Relaxed crystal structures

Na2VO3 (Pnma), relaxed in r2SCAN+U:
{"group": "Pnma", "cell": {"a": 5.291, "b": 9.197, "c": 5.986}, "sites": [["Na", "8d", 0.2349, 0.0796, 0.1054], ["V", "4c", 0.2812, 0.25, 0.6456], ["O", "4c", 0.3605, 0.25, 0.372], ["O", "8d", 0.0112, 0.1149, 0.7172]]}

NaLaVO4 (P4/nmm), relaxed in r2SCAN+U:
{"group": "P4/nmm", "origin": 1, "cell": {"a": 3.772, "c": 12.607}, "sites": [["Na", "2c", 0, 0.5, 0.5958], ["La", "2c", 0, 0.5, 0.8858], ["V", "2c", 0, 0.5, 0.2807], ["O", "4f", 0, 0, 0.247], ["O", "2c", 0, 0.5, 0.0761], ["O", "2c", 0, 0.5, 0.4133]]}

NaLaVO4 (P4/nmm), relaxed in r2SCANh:
{"group": "P4/nmm", "origin": 1, "cell": {"a": 3.759, "c": 12.583}, "sites": [["Na", "2c", 0, 0.5, 0.596], ["La", "2c", 0, 0.5, 0.8856], ["V", "2c", 0, 0.5, 0.2814], ["O", "4f", 0, 0, 0.2477], ["O", "2c", 0, 0.5, 0.0762], ["O", "2c", 0, 0.5, 0.4134]]}

NaSmVO4 (P-421m), relaxed in r2SCAN+U:
{"group": "P-42_1m", "cell": {"a": 5.32, "c": 12.2}, "sites": [["Na", "4e", 0.2544, 0.7544, 0.5962], ["Sm", "4e", 0.2635, 0.7635, 0.888], ["V", "4e", 0.2552, 0.7552, 0.2718], ["O", "4d", 0, 0, 0.2373], ["O", "2c", 0, 0.5, 0.2564], ["O", "2c", 0, 0.5, 0.7782], ["O", "4e", 0.2149, 0.7149, 0.0731], ["O", "4e", 0.2783, 0.7783, 0.4086]]}

Na2CaV2O6 (I4/mmm), relaxed in r2SCAN+U:
{"group": "I4/mmm", "cell": {"a": 3.741, "c": 19.105}, "sites": [["Ca", "2a", 0, 0, 0], ["Na", "4e", 0, 0, 0.1849], ["V", "4e", 0, 0, 0.393], ["O", "8g", 0, 0.5, 0.0793], ["O", "4e", 0, 0, 0.3058]]}

NaNdVO4 (P-421m), relaxed in r2SCAN+U:
{"group": "P-42_1m", "cell": {"a": 5.297, "c": 12.468}, "sites": [["Na", "4e", 0.2517, 0.7517, 0.5953], ["Nd", "4e", 0.2546, 0.7546, 0.8871], ["V", "4e", 0.252, 0.752, 0.2764], ["O", "4d", 0, 0, 0.2417], ["O", "2c", 0, 0.5, 0.2481], ["O", "2c", 0, 0.5, 0.7641], ["O", "4e", 0.2373, 0.7373, 0.0752], ["O", "4e", 0.2607, 0.7607, 0.4109]]}

NaLaVO4 (I4mm), relaxed in r2SCAN+U:
{"group": "I4mm", "cell": {"a": 3.799, "c": 12.291}, "sites": [["V", "2a", 0, 0, 0.023], ["O", "4b", 0, 0.5, -0.001], ["O", "2a", 0, 0, 0.1635], ["O", "2a", 0, 0, 0.8408], ["La", "2a", 0, 0, 0.3644], ["Na", "2a", 0, 0, 0.6511]]}

NaLaVO4 (P21/c), relaxed in r2SCAN+U:
{"group": "P2_1/n", "cell": {"a": 5.758, "b": 7.241, "c": 9.559, "beta": 96.78}, "sites": [["Na", "4e", 0.2795, 0.3278, 0.5719], ["La", "4e", 0.2872, 0.9997, 0.3029], ["V", "4e", 0.2271, 0.7609, 0.5822], ["O", "4e", 0.2985, 0.0007, 0.5678], ["O", "4e", -0.0015, 0.751, 0.694], ["O", "4e", 0.499, 0.6518, 0.6283], ["O", "4e", 0.1375, 0.6871, 0.4035]]}

NaLaVO4 (P4/nmm), relaxed in r2SCAN+U:
{"group": "P4/nmm", "origin": 1, "cell": {"a": 3.892, "c": 12.474}, "sites": [["Na", "2c", 0, 0.5, 0.6064], ["La", "2c", 0, 0.5, 0.8942], ["V", "2c", 0, 0.5, 0.29], ["O", "4f", 0, 0, 0.2522], ["O", "2a", 0, 0, 0], ["O", "2c", 0, 0.5, 0.4216]]}
